Relaxed structures: Imma BaAg2(011) on Im-3m W(100)

4 cells of BaAg2(011) on 12 of W(100), with [3-11] along [001]; the film is strained by +3.9% and +0.7% in the plane and −2.1% along its normal. The learned potential PET-MAD placed the film on the substrate, for up to three pairs of terminations. DFT then relaxed up to 6 Å on each side of the interface, with the rest of the substrate held and the rest of the film rigid, and the same atoms of each slab alone.

The interface (32 Ag, 16 Ba and 96 W atoms), relaxed in r2SCAN+rVV10:
144
Lattice="-9.4765 0 0 -3.1589 -12.6354 0 0 0 35.84" pbc="T T F"
W -11.05 -11.056 6.813
W -7.891 -11.056 6.813
W -4.732 -11.056 6.813
W -11.05 -7.898 6.813
W -7.891 -7.898 6.813
W -4.732 -7.898 6.813
W -7.891 -4.739 6.813
W -4.732 -4.739 6.813
W -1.573 -4.739 6.813
W -7.891 -1.58 6.813
W -4.732 -1.58 6.813
W -1.573 -1.58 6.813
W -9.474 -9.476 8.208
W -6.315 -9.476 8.208
W -3.156 -9.476 8.208
W -9.474 -6.317 8.208
W -6.315 -6.317 8.208
W -3.156 -6.317 8.208
W -9.474 -3.158 8.208
W -6.315 -3.158 8.208
W -3.156 -3.158 8.208
W -9.474 0.001 8.208
W -6.315 0.001 8.208
W -3.156 0.001 8.208
W -11.056 -11.056 9.858
W -7.897 -11.056 9.858
W -4.738 -11.056 9.858
W -11.056 -7.897 9.858
W -7.897 -7.897 9.858
W -4.738 -7.897 9.858
W -7.897 -4.738 9.858
W -4.738 -4.738 9.858
W -1.579 -4.738 9.858
W -7.897 -1.579 9.858
W -4.738 -1.579 9.858
W -1.579 -1.579 9.858
W -9.477 -9.477 11.402
W -6.318 -9.477 11.402
W -3.159 -9.477 11.402
W -9.477 -6.318 11.402
W -6.318 -6.318 11.402
W -3.159 -6.318 11.402
W -9.477 -3.159 11.402
W -6.318 -3.159 11.402
W -3.159 -3.159 11.402
W -6.318 0 11.402
W -3.159 0 11.402
W 0 0 11.402
W -11.053 -11.052 12.997
W -7.896 -11.056 12.995
W -4.735 -11.054 12.987
W -11.058 -7.892 13.005
W -7.9 -7.895 12.99
W -4.736 -7.895 13.004
W -7.899 -4.74 12.995
W -4.734 -4.739 13.006
W -1.584 -4.739 13.005
W -7.891 -1.58 12.989
W -4.734 -1.583 13.002
W -1.581 -1.584 12.991
W -3.148 -9.463 14.539
W -6.311 -6.307 14.549
W -6.308 -0.002 14.528
W -9.484 -9.48 14.572
W -6.317 -9.478 14.554
W -9.493 -6.321 14.559
W -3.167 -6.317 14.566
W -9.485 -3.161 14.561
W -6.309 -3.167 14.552
W -3.166 -3.172 14.552
W -9.473 0.001 14.554
W -3.165 -0.007 14.565
W -4.698 -11.02 16.094
W -7.866 -7.879 16.1
W -7.925 -4.734 16.15
W -7.858 -1.555 16.108
W -1.615 -1.587 16.133
W -11.052 -11.06 16.174
W -7.923 -11.086 16.159
W -11.099 -7.915 16.198
W -4.761 -7.905 16.183
W -4.741 -4.74 16.211
W -1.569 -4.747 16.179
W -4.723 -1.583 16.175
W -3.217 -9.563 17.618
W -6.455 -6.314 17.637
W -3.194 -6.301 17.62
W -6.476 -3.161 17.617
W -3.094 -3.203 17.618
W -6.341 -0.023 17.591
W -6.065 -12.399 17.693
W -6.474 -9.663 17.698
W -9.283 -9.27 17.689
W -9.452 -6.521 17.688
W -9.387 -2.919 17.672
W -0.136 -0.177 17.701
Ag -11.077 -11.182 19.33
Ag -4.9 -7.983 19.311
Ag -4.588 -1.524 19.251
Ag -1.555 -4.786 19.41
Ag -8.229 -4.696 19.5
Ag -7.482 -1.503 19.687
Ag -4.44 -10.846 19.767
Ag -7.72 -7.64 19.813
Ba -5.074 -4.619 20.281
Ba -11.225 -7.938 20.369
Ba -7.797 -11.106 20.456
Ba -1.201 -1.716 20.542
Ag -7.249 -2.392 22.28
Ag -4.934 -11.691 22.437
Ag -8.699 -8.556 22.432
Ag -2.901 -5.313 22.468
Ba -5.294 -8.182 22.857
Ba -9.084 -5.11 22.907
Ba -10.99 -11.417 22.974
Ba -3.886 -1.81 23.324
Ag -5.739 -4.646 23.52
Ag -7.422 -10.893 23.626
Ag -11.3 -7.785 23.591
Ag -9.746 -1.509 23.581
Ba -4.951 -11.938 25.729
Ba -8.9 -8.779 25.729
Ba -3.372 -5.62 25.729
Ba -7.32 -2.461 25.729
Ag -8.367 -12.268 25.849
Ag -2.839 -9.11 25.849
Ag -6.787 -5.951 25.849
Ag -1.26 -2.792 25.849
Ag -10.989 -11.519 26.815
Ag -5.461 -8.36 26.815
Ag -9.41 -5.201 26.815
Ag -3.882 -2.042 26.815
Ag -7 -10.452 28.072
Ag -10.949 -7.293 28.072
Ag -5.421 -4.135 28.072
Ag -9.369 -0.976 28.072
Ag -9.654 -9.742 28.693
Ag -4.126 -6.583 28.693
Ag -8.074 -3.424 28.693
Ag -2.546 -0.265 28.693
Ba -3.575 -10.039 29.09
Ba -7.524 -6.881 29.09
Ba -1.996 -3.722 29.09
Ba -5.944 -0.563 29.09

The strained slab of Imma BaAg2(011) alone (32 Ag and 16 Ba atoms), relaxed in r2SCAN+rVV10:
48
Lattice="-9.4765 0 0 -3.1589 -12.6354 0 0 0 22.4" pbc="T T F"
Ba -6.8 -10.233 6.695
Ba -10.748 -7.073 6.695
Ba -5.222 -3.913 6.697
Ba -9.17 -0.758 6.694
Ag -10.2 -10.512 7.051
Ag -4.672 -7.353 7.052
Ag -8.623 -4.194 7.054
Ag -3.093 -1.034 7.053
Ag -3.393 -9.82 7.662
Ag -7.341 -6.66 7.667
Ag -1.814 -3.5 7.673
Ag -5.762 -0.342 7.669
Ag -4.914 -11.906 8.94
Ag -8.864 -8.75 8.94
Ag -3.336 -5.59 8.941
Ag -7.284 -2.43 8.942
Ag -7.549 -11.166 9.915
Ag -2.019 -8.004 9.916
Ag -5.967 -4.845 9.917
Ag -0.442 -1.691 9.913
Ba -10.96 -11.482 10.034
Ba -5.428 -8.326 10.033
Ba -9.375 -5.169 10.036
Ba -3.85 -2.005 10.036
Ba -4.994 -11.959 12.35
Ba -8.943 -8.8 12.35
Ba -3.415 -5.642 12.35
Ba -7.363 -2.483 12.35
Ag -8.41 -12.29 12.47
Ag -2.882 -9.131 12.47
Ag -6.831 -5.973 12.47
Ag -1.303 -2.814 12.47
Ag -11.033 -11.54 13.435
Ag -5.505 -8.382 13.435
Ag -9.453 -5.223 13.435
Ag -3.925 -2.064 13.435
Ag -7.043 -10.474 14.693
Ag -10.992 -7.315 14.693
Ag -5.464 -4.156 14.693
Ag -9.413 -0.997 14.693
Ag -9.697 -9.763 15.314
Ag -4.169 -6.604 15.314
Ag -8.117 -3.446 15.314
Ag -2.589 -0.287 15.314
Ba -3.618 -10.061 15.711
Ba -7.567 -6.902 15.711
Ba -2.039 -3.743 15.711
Ba -5.987 -0.585 15.711
